Relaxed surfaces of Zn2Mo3O8 (P63mc)

Miller indices refer to the conventional cell with roughly a = 5.8 Å, c = 9.9 Å. A slab's termination, or an adsorbate's site, needn't be the most stable one. Unless it was free, the lattice is the bulk crystal's, which may come from another functional.

A (10-10) slab (12 Mo, 32 O and 8 Zn atoms), relaxed in r2SCAN+U with the first 15 atoms held:
52
Lattice="5.7734 0 0 0 9.9096 0 0 0 24.6981" pbc="T T F"
O 1.531 5.769 6.082
O 4.23 5.763 6.086
O 2.881 2.875 6.802
Zn 5.77 4.974 6.831
Mo 2.882 6.538 6.978
O 5.767 3.059 7.161
Zn 5.769 8.955 7.506
O 1.559 8.01 7.58
O 4.202 8.011 7.582
Mo 1.591 2.15 8.016
Mo 4.171 2.152 8.017
O 5.767 0.82 8.276
O 2.882 0.684 8.557
O 2.88 5.432 8.565
O 5.768 5.794 8.731
Mo 1.626 6.934 9.254
Mo 4.134 6.934 9.255
O 1.441 3.265 9.501
O 4.316 3.269 9.5
Mo 2.88 2 10.141
O 5.765 8.044 10.173
O 2.88 8.103 10.19
Zn 5.767 0.026 10.342
Zn 5.767 4.367 10.366
O 1.527 0.87 11.115
O 4.233 0.87 11.115
O 1.346 5.825 11.084
O 4.414 5.824 11.083
Zn 2.88 9.322 11.834
Zn 2.88 4.98 11.855
O 2.879 3.09 12.027
O 5.767 3.147 12.009
Mo 5.766 6.955 12.057
O 1.429 8.223 12.698
O 4.328 8.219 12.697
Mo 1.247 1.978 12.944
Mo 4.513 1.979 12.945
O 2.881 0.838 13.468
O 5.767 0.477 13.634
O 5.768 5.638 13.641
O 2.88 5.775 13.922
Mo 1.283 7.107 14.182
Mo 4.477 7.105 14.183
O 1.315 3.056 14.616
O 4.446 3.055 14.62
Zn 2.882 4 14.688
O 2.881 8.014 15.036
Mo 5.77 1.583 15.221
Zn 2.885 0.018 15.369
O 5.767 7.828 15.398
O 1.344 0.808 16.113
O 4.42 0.813 16.117

A (11-22) slab (30 Mo, 80 O and 20 Zn atoms), relaxed in r2SCAN+U with the first 44 atoms held:
130
Lattice="9.9998 0 0 0 11.4687 0 0 0 27.1895" pbc="T T F"
Mo 4.273 3.894 11.584
Mo 0.727 9.629 11.584
Zn 3.333 0.794 11.662
Zn 1.667 6.529 11.662
Mo 9.273 3.709 11.903
Mo 5.727 9.443 11.903
Zn 6.667 1.378 12.002
Zn 8.333 7.112 12.002
O 0 1.852 12.279
O 0.835 4.8 12.323
O 5.834 4.798 12.327
O 5 7.587 12.279
O 4.165 10.534 12.323
O 9.165 10.532 12.327
O 4.882 2.09 12.417
O 0.118 7.824 12.417
Mo 1.454 3.075 12.991
Mo 3.546 8.809 12.991
O 3.333 3.98 13.518
O 1.667 9.714 13.518
O 2.559 1.415 13.575
O 8.331 4.072 13.572
O 2.441 7.149 13.575
O 6.669 9.806 13.572
O 7.559 1.312 13.752
O 7.441 7.046 13.752
Mo 9.273 2.441 14.079
Mo 5.727 8.176 14.079
Zn 6.667 5.075 14.156
Zn 8.333 10.81 14.156
Mo 4.273 2.256 14.397
Mo 0.727 7.99 14.397
Zn 3.333 5.659 14.496
Zn 1.667 11.394 14.496
O 5 0.399 14.773
O 0.835 3.344 14.821
O 5.834 3.347 14.817
O 0 6.134 14.773
O 4.165 9.079 14.821
O 9.165 9.081 14.817
O 9.882 0.636 14.911
O 5.118 6.371 14.911
Mo 6.454 1.622 15.485
Mo 8.546 7.356 15.485
O 0.043 5.048 7.265
O 4.956 10.782 7.265
Mo 3.599 0.123 8.194
Mo 1.4 5.857 8.194
O 1.773 1.097 8.61
O 6.68 1.141 8.635
O 2.636 4.347 8.593
O 3.226 6.831 8.61
O 8.32 6.876 8.635
O 2.364 10.082 8.593
O 7.556 4.118 8.861
O 7.444 9.852 8.861
Mo 9.162 5.419 9.09
Mo 5.838 11.154 9.09
Zn 8.189 2.269 9.287
Zn 6.811 8.003 9.287
Zn 1.661 2.81 9.457
Mo 4.158 5.242 9.486
Zn 3.339 8.544 9.457
Mo 0.842 10.977 9.486
O 9.201 0.559 9.673
O 4.936 3.388 9.726
O 5.799 6.293 9.673
O 0.063 9.122 9.726
O 4.23 0.644 9.922
O 0.77 6.379 9.922
O 9.88 3.54 9.962
O 5.12 9.275 9.962
Mo 6.434 4.565 10.441
Mo 8.566 10.299 10.441
O 8.307 5.424 11.052
O 3.343 5.584 11.145
O 6.693 11.158 11.052
O 1.657 11.319 11.145
O 7.533 2.877 11.16
O 7.467 8.611 11.16
O 2.537 2.802 11.268
O 2.462 8.536 11.268
O 8.313 2.532 16.032
O 6.687 8.266 16.032
O 3.333 2.613 16.092
O 7.437 5.72 16.075
O 1.667 8.347 16.092
O 7.563 11.455 16.075
O 2.455 5.574 16.284
O 2.545 11.308 16.284
Mo 4.255 0.962 16.557
Zn 1.675 3.609 16.582
Mo 0.745 6.696 16.557
Zn 3.325 9.344 16.582
Mo 9.244 0.826 16.888
Mo 5.755 6.561 16.888
Zn 8.313 4.226 16.965
Zn 6.686 9.96 16.965
O 5.053 4.683 17.245
O 9.947 10.417 17.245
O 5.824 1.838 17.33
O 0.113 4.877 17.35
O 9.176 7.572 17.33
O 4.886 10.611 17.35
O 0.796 1.928 17.406
O 4.204 7.662 17.406
Mo 1.389 0.171 18.034
Mo 3.611 5.905 18.034
O 3.316 1.003 18.55
O 8.289 1.17 18.621
O 2.533 4.178 18.64
O 1.684 6.738 18.55
O 6.71 6.905 18.621
O 2.467 9.912 18.64
O 7.527 4.239 18.724
O 7.473 9.974 18.724
Zn 6.847 2.411 18.955
Mo 5.807 5.18 19.003
Zn 8.153 8.145 18.955
Mo 9.192 10.914 19.003
Zn 3.695 2.754 19.165
Zn 1.305 8.489 19.165
Mo 0.754 4.983 19.266
Mo 4.246 10.718 19.266
O 0.723 0.312 19.829
O 5.337 3.376 19.778
O 4.277 6.047 19.829
O 9.663 9.11 19.778
O 0.041 5.427 20.71
O 4.958 11.162 20.71

A (10-11) slab (18 Mo, 48 O and 12 Zn atoms), relaxed in r2SCAN+U with the first 36 atoms held:
78
Lattice="5.7734 0 0 2.8867 11.0995 0 0 0 28.7659" pbc="T T F"
O 5.773 10.038 11.754
O 2.887 10.134 11.8
O 2.887 7.088 12.133
Mo 4.146 8.679 12.121
Mo 7.401 8.679 12.121
O 1.341 1.81 12.204
O 4.432 1.81 12.204
O 5.773 7.387 12.151
O 5.773 4.112 12.498
O 2.887 4.206 12.548
Zn 2.887 0.673 12.629
Zn 5.773 5.848 13.373
Mo 5.773 2.331 13.704
O 4.332 9.006 14.035
O 7.215 9.006 14.035
Mo 2.887 7.697 14.068
O 5.773 0.412 14.365
O 4.228 6.181 14.541
O 7.319 6.181 14.541
O 2.887 0.604 14.594
Zn 2.887 4.494 14.557
O 1.446 3.082 14.777
O 4.328 3.082 14.777
Zn 5.773 9.668 15.301
Mo 1.259 1.348 15.651
Mo 4.514 1.348 15.651
O 2.887 7.785 16.218
O 5.773 7.882 16.264
O 5.773 4.836 16.597
O 2.887 5.135 16.615
Mo 4.514 6.427 16.585
Mo 7.032 6.427 16.585
O 4.432 10.658 16.667
O 7.114 10.658 16.667
O 2.887 1.86 16.962
O 5.773 1.954 17.012
O 2.887 0.966 6.973
O 5.773 1.063 7.464
O 2.887 9.639 7.547
O 5.773 9.358 7.633
O 1.54 4.023 7.803
O 4.234 4.023 7.803
Mo 4.46 10.926 7.781
Mo 7.087 10.926 7.781
Zn 5.773 2.964 8.057
Mo 2.887 4.336 8.96
Zn 2.887 8.363 8.982
O 1.455 0.196 9.615
O 4.319 0.196 9.615
Mo 5.773 9.894 9.609
O 2.887 2.622 9.876
O 5.773 2.858 10.116
O 4.441 8.38 10.061
O 7.105 8.38 10.061
O 1.502 5.356 10.174
O 4.272 5.356 10.174
Zn 5.773 6.529 10.268
Zn 5.773 0.939 10.855
Mo 1.629 3.646 11.145
Mo 4.145 3.646 11.145
Zn 2.887 9.567 16.948
Zn 2.887 3.591 17.907
Mo 2.887 0.133 18.146
Mo 5.773 5.239 18.479
O 4.395 6.665 18.579
O 7.151 6.665 18.579
Zn 5.773 2.36 18.949
O 1.296 3.927 18.941
O 4.478 3.927 18.941
O 5.773 9.341 19.021
Zn 2.887 7.557 19.116
O 2.887 9.426 19.13
O 1.483 1.05 19.343
O 4.29 1.05 19.343
Mo 4.457 10.449 20.108
Mo 7.09 10.449 20.108
O 2.887 10.78 21.204
O 5.773 10.412 21.495

A (20-21) slab (30 Mo, 80 O and 20 Zn atoms), relaxed in r2SCAN+U with the first 44 atoms held:
130
Lattice="5.7734 0 0 2.8867 20.4401 0 0 0 26.5229" pbc="T T F"
Zn 5.773 17.75 11.434
O 5.773 6.097 11.932
O 2.887 6.2 11.961
O 4.332 16.421 11.957
O 7.215 16.421 11.957
O 1.341 3.786 12.148
O 4.432 3.786 12.148
O 2.887 13.726 12.138
O 2.887 0.885 12.336
O 5.773 13.963 12.32
O 5.773 0.989 12.36
Zn 5.773 7.981 12.408
O 4.332 11.208 12.364
O 7.215 11.208 12.364
Mo 2.887 9.938 12.682
Zn 2.887 2.769 12.812
Mo 4.146 20.08 12.991
Mo 7.401 20.08 12.991
Mo 4.146 14.92 13.189
Mo 7.401 14.92 13.189
O 5.773 18.825 13.302
O 2.887 18.53 13.35
Mo 5.773 4.622 13.499
O 1.546 8.562 13.475
O 4.228 8.562 13.475
Zn 5.773 12.131 13.454
Zn 2.887 6.919 13.858
O 1.446 5.589 14.381
O 4.328 5.589 14.381
O 5.773 15.705 14.356
O 2.887 15.808 14.385
O 5.773 2.894 14.562
O 4.432 13.395 14.572
O 7.114 13.395 14.572
O 2.887 3.131 14.744
O 1.446 0.377 14.788
O 4.328 0.377 14.788
O 2.887 10.494 14.76
O 5.773 10.598 14.784
Zn 5.773 17.59 14.832
Mo 2.887 19.546 15.106
Zn 2.887 12.378 15.236
Mo 4.514 9.248 15.415
Mo 7.032 9.248 15.415
O 4.325 12.003 7.131
O 7.222 12.003 7.131
O 2.887 1.758 7.228
O 5.773 15.074 7.151
Zn 2.887 13.195 7.33
O 1.536 4.872 7.372
O 4.237 4.872 7.372
O 2.887 15.083 7.486
O 5.773 1.976 7.679
Mo 5.773 11.239 7.798
Zn 5.773 3.907 7.887
Mo 1.566 0.843 8.282
Mo 4.208 0.843 8.282
O 2.887 19.99 8.346
Mo 2.887 5.428 8.398
Mo 4.588 15.84 8.481
Mo 6.959 15.84 8.481
O 5.773 19.734 8.473
O 1.363 9.611 8.737
O 4.41 9.611 8.737
Zn 2.887 8.331 8.896
Zn 5.773 8.096 9.188
O 1.529 6.824 9.325
O 4.244 6.824 9.325
O 2.887 16.858 9.422
O 5.773 17.098 9.443
O 2.887 4.038 9.734
O 4.287 14.571 9.823
O 7.26 14.571 9.823
O 5.773 4.381 9.878
O 5.773 11.647 9.851
O 2.887 11.788 9.913
Zn 2.887 18.75 9.919
O 1.46 1.65 9.966
O 4.314 1.65 9.966
Mo 2.887 0.265 10.284
Mo 1.641 10.448 10.54
Mo 4.133 10.448 10.54
Zn 5.773 13.426 10.461
Mo 1.626 5.332 10.735
Mo 4.147 5.332 10.735
Zn 5.773 2.618 11.041
O 2.887 8.879 10.956
O 5.773 9.226 10.964
Mo 2.887 15.437 11.08
O 4.402 19.359 11.053
O 7.145 19.359 11.053
Mo 1.26 4.089 15.605
Mo 4.513 4.089 15.605
O 5.773 7.648 15.708
O 2.887 8.031 15.768
Mo 5.773 14.224 15.901
O 4.235 18.157 15.894
O 7.312 18.157 15.894
Zn 2.887 1.406 15.989
Zn 2.887 16.56 16.475
O 2.887 4.906 16.739
O 5.773 4.984 16.785
O 4.383 15.342 16.866
O 7.164 15.342 16.866
O 1.55 2.617 17.011
O 4.224 2.617 17.011
O 5.773 12.55 17.122
O 2.887 20.125 17.216
Zn 5.773 1.597 17.28
Zn 2.887 6.781 17.34
O 2.887 12.613 17.274
O 4.426 9.84 17.354
O 7.121 9.84 17.354
O 5.773 20.356 17.42
Mo 5.773 8.374 17.503
Zn 2.887 10.753 17.711
Mo 4.578 18.816 17.706
Mo 6.969 18.816 17.706
Mo 4.46 13.84 17.996
Mo 7.087 13.84 17.996
O 2.887 17.748 18.189
O 1.27 7.209 18.262
O 4.504 7.209 18.262
Mo 2.887 3.815 18.483
Zn 5.773 5.553 18.708
O 5.773 17.622 18.667
O 2.887 14.382 18.984
O 1.422 4.334 19.314
O 4.351 4.334 19.314
O 5.773 14.038 19.363

A (11-23) slab (30 Mo, 80 O and 20 Zn atoms), relaxed in r2SCAN+U with the first 56 atoms held:
130
Lattice="9.9998 0 0 4.9999 13.1604 0 0 0 27.1403" pbc="T T F"
Zn 8.333 9.364 11.276
Mo 10.727 11.914 11.343
Mo 11.454 5.212 11.482
O 5 9.777 11.637
Mo 5.727 11.671 11.62
O 2.559 3.471 11.741
O 10.118 9.984 11.818
Zn 8.333 1.325 11.918
O 7.559 3.337 11.895
O 3.333 6.001 12.171
O 8.331 6.081 12.241
O 9.165 12.66 12.243
O 14.165 12.663 12.239
Zn 1.667 1.834 12.363
Mo 9.273 4.384 12.429
Mo 13.546 10.843 12.568
O 5 2.247 12.724
Mo 4.273 4.141 12.707
O 12.441 9.102 12.828
O 9.882 2.454 12.905
Zn 6.667 6.956 13.005
O 7.441 8.967 12.982
O 5.834 5.133 13.326
O 10.834 5.13 13.329
O 11.666 11.632 13.258
O 6.669 11.712 13.328
Zn 3.333 7.465 13.45
Mo 5.727 10.014 13.516
Mo 6.454 3.313 13.655
O 10 7.878 13.811
Mo 10.727 9.772 13.794
O 7.559 1.572 13.914
O 5.118 8.085 13.992
O 2.559 1.437 14.069
Zn 8.333 12.586 14.092
O 8.333 4.102 14.344
O 3.331 4.182 14.415
O 4.165 10.761 14.416
O 9.165 10.764 14.413
Zn 11.666 13.095 14.536
Mo 4.273 2.484 14.603
Mo 8.546 8.943 14.742
O 10 0.348 14.898
Mo 9.273 2.242 14.881
O 7.441 7.202 15.001
O 4.882 0.555 15.078
Zn 11.666 5.056 15.179
O 12.441 7.067 15.156
O 6.667 9.732 15.431
O 5.834 3.231 15.503
O 10.834 3.234 15.5
O 11.669 9.812 15.501
Zn 8.333 5.565 15.623
Mo 10.727 8.115 15.69
Mo 1.454 1.413 15.829
Mo 5.727 7.872 15.968
O 9.944 0.731 7.285
O 5.096 6.183 8.296
O 12.27 12.942 8.317
Mo 8.589 1.338 8.361
O 6.282 8.95 8.379
Mo 4.484 8.073 8.53
O 7.433 12.599 8.662
Zn 6.707 10.768 8.809
O 1.717 2.28 8.925
O 6.785 2.19 8.962
Mo 0.906 0.77 9.133
Zn 13.293 11.708 9.339
O 10.049 11.718 9.429
Mo 5.808 0.462 9.5
O 7.601 5.475 9.5
Mo 6.496 7.174 9.468
O 5.13 11.828 9.603
Zn 3.247 3.259 9.837
O 2.603 5.175 9.763
O 4.182 1.445 9.872
O 3.178 7.994 9.922
O 9.264 1.452 10.143
Zn 6.718 3.746 10.11
O 8.301 7.858 10.102
Mo 4.227 6.259 10.23
Mo 8.565 12.759 10.352
O 9.961 4.185 10.523
Mo 9.192 6.064 10.592
O 4.925 4.348 10.67
O 7.471 10.989 10.688
O 12.41 10.827 10.761
O 1.71 0.366 11.049
O 10.807 7.046 11
Zn 11.714 8.796 10.986
O 6.701 0.461 11.155
O 5.78 7.062 11.217
O 5.008 5.967 15.944
O 10.103 6.192 16.122
O 7.587 12.829 16.056
O 12.54 12.703 16.241
Zn 13.371 10.727 16.388
O 3.343 2.222 16.524
O 8.343 2.285 16.603
O 9.155 8.837 16.585
O 4.199 8.857 16.654
Zn 6.551 11.261 16.677
Mo 9.328 0.54 16.784
Mo 3.602 7.035 16.982
Mo 4.176 0.351 17.129
O 10.129 11.696 17.136
O 4.843 11.88 17.067
O 2.465 5.237 17.245
Zn 6.707 3.115 17.322
O 7.446 5.135 17.279
O 5.878 1.186 17.616
O 0.846 1.356 17.645
Zn 3.609 3.741 17.605
O 11.659 7.814 17.621
Mo 5.816 6.062 17.74
O 6.723 7.842 17.714
Mo 10.73 5.981 18.05
O 5.284 4.211 18.238
O 12.422 10.865 18.173
Mo 11.727 12.632 18.216
O 7.518 10.887 18.291
Zn 8.148 8.975 18.361
O 8.207 0.347 18.627
Zn 11.24 9.453 18.594
O 4.272 6.79 18.74
O 3.319 0.448 18.83
Mo 9.045 11.831 18.8
O 9.579 9.817 19.309
O 9.928 6.23 19.491
O 10.777 12.238 19.749

A (11-23) slab (30 Mo, 80 O and 20 Zn atoms), relaxed in r2SCAN+U with the first 54 atoms held:
130
Lattice="9.9998 0 0 4.9999 13.1604 0 0 0 27.1572" pbc="T T F"
O 6.667 9.732 11.101
Zn 8.333 5.565 11.293
Mo 10.727 8.115 11.36
Mo 1.454 1.413 11.498
Mo 5.727 7.872 11.637
O 5 5.978 11.654
O 10.118 6.185 11.835
O 7.559 12.833 11.758
Zn 13.333 10.687 11.935
O 12.559 12.698 11.912
O 3.333 2.202 12.188
O 8.331 2.282 12.258
O 4.165 8.864 12.256
O 9.165 8.861 12.26
Mo 9.273 0.585 12.446
Zn 6.667 11.195 12.38
Mo 3.546 7.044 12.585
Mo 4.273 0.342 12.724
O 10 11.609 12.741
O 2.441 5.303 12.845
O 4.882 11.816 12.922
Zn 6.667 3.157 13.022
O 7.441 5.168 12.999
O 0.835 1.331 13.346
O 5.834 1.334 13.343
O 11.666 7.832 13.275
O 6.669 7.913 13.345
Zn 3.333 3.665 13.467
Mo 5.727 6.215 13.533
Mo 11.454 12.674 13.672
O 10 4.079 13.828
Mo 10.727 5.973 13.811
O 12.559 10.933 13.931
O 5.118 4.286 14.009
Zn 8.333 8.787 14.109
O 7.559 10.798 14.086
O 8.333 0.302 14.361
O 3.331 0.383 14.432
O 4.165 6.962 14.433
O 9.165 6.964 14.43
Zn 11.666 9.296 14.553
Mo 9.273 11.846 14.62
Mo 8.546 5.144 14.759
O 5 9.709 14.915
Mo 14.273 11.603 14.898
O 7.441 3.403 15.018
O 9.882 9.916 15.095
Zn 1.667 1.257 15.196
O 2.441 3.268 15.172
O 6.667 5.933 15.448
O 11.669 6.013 15.518
O 5.834 12.595 15.517
O 10.834 12.592 15.52
Zn 8.333 1.766 15.64
O 13.733 12.365 7.121
O 4.967 9.757 7.237
Mo 5.516 11.69 7.355
O 5.084 2.39 8.313
O 12.311 9.183 8.339
Mo 13.532 10.846 8.314
O 6.282 5.146 8.387
Mo 4.478 4.281 8.549
O 7.415 8.789 8.688
Zn 6.716 6.951 8.821
O 6.845 11.673 8.78
O 11.745 11.567 9.039
Mo 5.795 9.982 9.136
Zn 3.251 7.859 9.3
O 10.045 7.93 9.446
O 7.592 1.683 9.524
Mo 6.49 3.377 9.485
Mo 10.811 9.834 9.541
O 5.09 7.997 9.601
O 2.591 1.392 9.774
Zn 8.221 12.611 9.847
O 3.172 4.206 9.941
O 9.183 10.797 9.913
O 8.296 4.059 10.118
O 4.232 10.733 10.113
Zn 11.706 13.141 10.139
Mo 4.218 2.466 10.247
Mo 8.554 8.965 10.381
O 9.961 0.38 10.536
Mo 9.19 2.264 10.608
O 4.91 0.557 10.692
O 7.457 7.188 10.705
O 12.41 7.031 10.775
O 10.801 3.245 11.016
Zn 11.704 4.998 11.011
O 5.775 3.264 11.234
O 11.692 9.831 11.196
Mo 10.706 4.215 15.688
Mo 6.431 10.778 15.859
O 4.9 2.296 15.98
O 10.116 2.427 15.968
Mo 5.813 4.103 16.009
O 7.552 9.026 16.059
Zn 3.332 6.815 16.339
O 12.472 8.936 16.316
O 4.232 4.906 16.539
O 8.326 11.576 16.545
O 9.161 5.021 16.606
O 13.314 11.624 16.621
Zn 6.512 7.489 16.699
Mo 4.326 9.898 16.796
O 4.752 8.022 17.012
O 2.609 1.405 17.109
Mo 3.354 3.069 17.132
Mo 9.147 9.705 17.149
O 10.141 7.919 17.232
O 7.386 1.391 17.262
Zn 11.617 12.315 17.363
O 1.821 4.109 17.581
Mo 5.862 2.296 17.742
O 5.826 10.683 17.671
Zn 8.651 13.048 17.656
O 6.723 4.073 17.8
O 10.81 10.486 17.762
O 5.327 0.407 18.238
Mo 11.905 8.765 18.243
O 12.472 7.008 18.257
O 7.481 7.076 18.281
Zn 8.183 5.236 18.352
Zn 11.194 5.61 18.577
O 13.316 9.693 18.699
O 4.189 2.794 18.78
Mo 8.996 8.066 18.817
O 8.21 9.792 18.852
O 9.596 6.042 19.364
O 10.778 8.655 19.652

A (11-22) slab (30 Mo, 80 O and 20 Zn atoms), relaxed in r2SCAN+U with the first 52 atoms held:
130
Lattice="9.9998 0 0 0 11.4687 0 0 0 27.5651" pbc="T T F"
O 3.333 3.98 11.399
O 1.667 9.714 11.399
O 2.559 1.415 11.457
O 8.331 4.072 11.453
O 2.441 7.149 11.457
O 6.669 9.806 11.453
O 7.559 1.312 11.634
O 7.441 7.046 11.634
Mo 9.273 2.441 11.96
Zn 6.667 5.075 12.038
Mo 5.727 8.176 11.96
Zn 8.333 10.81 12.038
Mo 4.273 2.256 12.279
Mo 0.727 7.99 12.279
Zn 3.333 5.659 12.378
Zn 1.667 11.394 12.378
O 5 0.399 12.654
O 0.835 3.344 12.702
O 5.834 3.347 12.698
O 0 6.134 12.654
O 4.165 9.079 12.702
O 9.165 9.081 12.698
O 9.882 0.636 12.792
O 5.118 6.371 12.792
Mo 6.454 1.622 13.366
Mo 8.546 7.356 13.366
O 8.333 2.527 13.894
O 3.331 2.619 13.947
O 6.667 8.261 13.894
O 1.669 8.353 13.947
O 7.441 5.696 13.951
O 7.559 11.43 13.951
O 2.441 5.593 14.128
O 2.559 11.327 14.128
Mo 4.273 0.988 14.454
Zn 1.667 3.622 14.532
Mo 0.727 6.722 14.454
Zn 3.333 9.357 14.532
Mo 9.273 0.802 14.773
Mo 5.727 6.537 14.773
Zn 8.333 4.206 14.872
Zn 6.667 9.94 14.872
O 5 4.68 15.148
O 0 10.415 15.148
O 0.835 1.893 15.193
O 5.834 1.891 15.196
O 4.165 7.628 15.193
O 9.165 7.626 15.196
O 0.118 4.918 15.287
O 4.882 10.652 15.287
Mo 1.454 0.169 15.861
Mo 3.546 5.903 15.861
O 8.81 0.046 7.12
O 6.19 5.781 7.12
Mo 4.448 5.026 7.336
Mo 0.552 10.76 7.336
O 5.054 3.169 7.669
O 9.945 8.904 7.669
Mo 6.49 4.447 8.512
Mo 8.509 10.181 8.512
O 3.184 5.427 8.735
O 1.816 11.162 8.735
O 7.652 2.869 8.873
O 7.348 8.603 8.873
O 8.255 5.35 9.009
O 6.744 11.084 9.009
O 2.574 2.676 9.196
O 2.426 8.41 9.196
Mo 4.223 3.803 9.462
Mo 0.777 9.537 9.462
Zn 3.199 0.783 9.629
Zn 1.801 6.518 9.629
Zn 6.705 1.349 9.81
Mo 9.192 3.741 9.836
Zn 8.294 7.083 9.81
Mo 5.808 9.476 9.836
O 0.809 4.799 10.028
O 4.191 10.534 10.028
O 9.969 1.885 10.122
O 5.031 7.619 10.122
O 5.775 4.837 10.228
O 9.225 10.572 10.228
O 4.922 2.05 10.29
O 0.078 7.784 10.29
Mo 1.449 3.091 10.834
Mo 3.55 8.826 10.834
O 8.37 1.005 16.325
O 6.629 6.739 16.325
O 3.306 1.071 16.379
O 2.443 4.253 16.405
O 1.694 6.805 16.379
O 2.557 9.987 16.405
O 7.425 4.111 16.585
O 7.575 9.845 16.585
Zn 6.705 2.018 17.098
Mo 5.65 4.92 17.109
Zn 8.294 7.752 17.098
Mo 9.349 10.654 17.109
Mo 0.752 5.075 17.308
Mo 4.248 10.809 17.308
Zn 3.195 2.725 17.391
Zn 1.805 8.459 17.391
O 0.095 3.173 17.612
O 5.028 3.329 17.555
O 4.905 8.907 17.612
O 9.972 9.063 17.555
O 0.861 0.314 17.729
O 5.838 0.358 17.715
O 4.139 6.049 17.729
O 9.161 6.092 17.715
Mo 8.562 4.308 18.404
Mo 6.438 10.042 18.404
O 7.618 2.633 18.733
O 6.677 5.294 18.729
O 7.382 8.367 18.733
O 8.322 11.028 18.729
O 1.68 5.412 19.029
O 3.32 11.146 19.029
O 2.497 2.75 19.138
O 2.503 8.485 19.138
Zn 1.861 0.919 19.364
Mo 0.756 3.673 19.403
Zn 3.138 6.654 19.364
Mo 4.244 9.408 19.403
Zn 8.686 1.257 19.453
Zn 6.314 6.991 19.453
O 0.312 1.862 20.161
O 9.204 4.524 20.196
O 4.688 7.596 20.161
O 5.796 10.258 20.196

A (11-21) slab (24 Mo, 64 O and 16 Zn atoms), relaxed in r2SCAN+U with the first 40 atoms held:
104
Lattice="9.9998 0 0 4.9999 10.3215 0 0 0 26.4081" pbc="T T F"
Zn 6.667 7.254 11.126
Zn 13.333 7.903 11.315
O 2.559 3.562 11.447
O 10 8.43 11.469
O 5.118 8.694 11.546
O 7.559 3.504 11.644
Mo 9.273 4.679 11.687
Mo 8.546 9.788 11.865
Mo 4.273 4.576 12.042
O 1.667 0.473 12.157
O 6.669 0.575 12.187
O 5.834 5.736 12.185
O 10.834 5.735 12.189
Zn 8.333 1.69 12.512
Zn 1.667 2.339 12.701
O 7.441 8.319 12.833
O 5 2.866 12.855
O 9.882 3.129 12.931
O 12.441 8.261 13.03
Mo 10.727 9.436 13.073
Mo 6.454 4.224 13.25
Mo 5.727 9.333 13.427
O 8.333 5.23 13.543
O 4.165 0.171 13.575
O 9.165 0.172 13.571
O 3.331 5.332 13.573
Zn 11.666 6.447 13.898
Zn 8.333 7.096 14.087
O 7.559 2.754 14.219
O 5 7.623 14.24
O 10.118 7.886 14.317
O 2.559 2.697 14.415
Mo 4.273 3.872 14.459
Mo 13.546 8.981 14.636
Mo 9.273 3.769 14.813
O 11.666 9.987 14.929
O 5.834 4.928 14.961
O 10.834 4.929 14.957
O 6.669 10.089 14.959
Zn 3.333 0.882 15.284
O 4.968 4.864 7.163
O 7.262 9.753 7.247
O 9.197 1.222 7.66
Mo 6.37 5.777 7.924
Mo 0.951 0.404 7.978
O 8.199 6.77 8.094
O 13.24 6.975 8.106
Zn 8.421 8.666 8.468
Zn 11.654 8.015 8.601
O 7.579 4.373 8.667
O 4.963 9.226 8.738
O 10.228 9.301 8.839
O 2.567 4.271 8.941
Mo 4.097 5.627 8.864
O 10.755 6.438 9.246
Mo 8.609 0.361 9.281
Mo 9.113 5.42 9.325
O 1.771 1.403 9.354
O 6.81 1.256 9.528
O 5.728 6.679 9.489
Zn 3.295 2.59 9.824
Zn 6.64 3.116 9.912
O 9.916 3.695 10.031
O 12.538 9.154 10.03
O 4.872 3.96 10.168
O 7.487 9.057 10.26
Mo 5.775 10.211 10.339
Mo 11.424 5.009 10.433
Mo 10.707 10.154 10.601
O 4.173 0.983 10.717
O 9.282 1.186 10.819
O 3.276 6.038 10.793
O 8.325 6.19 10.845
Zn 6.695 1.542 15.464
O 9.982 2.046 15.626
O 12.474 7.505 15.622
O 4.911 2.314 15.659
O 7.575 7.459 15.865
Mo 5.718 8.588 15.881
Mo 11.421 3.445 16.07
Mo 10.774 8.563 16.158
O 3.329 4.415 16.341
O 8.271 4.518 16.392
O 14.177 9.628 16.396
Zn 6.705 5.7 16.496
O 9.308 9.971 16.567
Zn 3.468 6.304 16.918
O 5.281 6.947 16.937
O 10.001 6.863 16.959
O 2.514 1.97 17.091
O 7.5 1.974 17.16
Mo 9.226 2.975 17.196
Mo 8.616 8.367 17.29
Mo 4.29 2.939 17.467
O 6.833 9.227 17.591
Zn 8.205 0.294 17.832
O 10.731 4.037 17.776
Zn 1.34 0.667 17.899
O 11.733 9.366 17.879
O 9.714 1.417 18.398
Mo 10.987 7.706 18.419
O 12.352 6.577 18.536
O 5.125 3.821 18.624
O 9.203 8.16 19.101
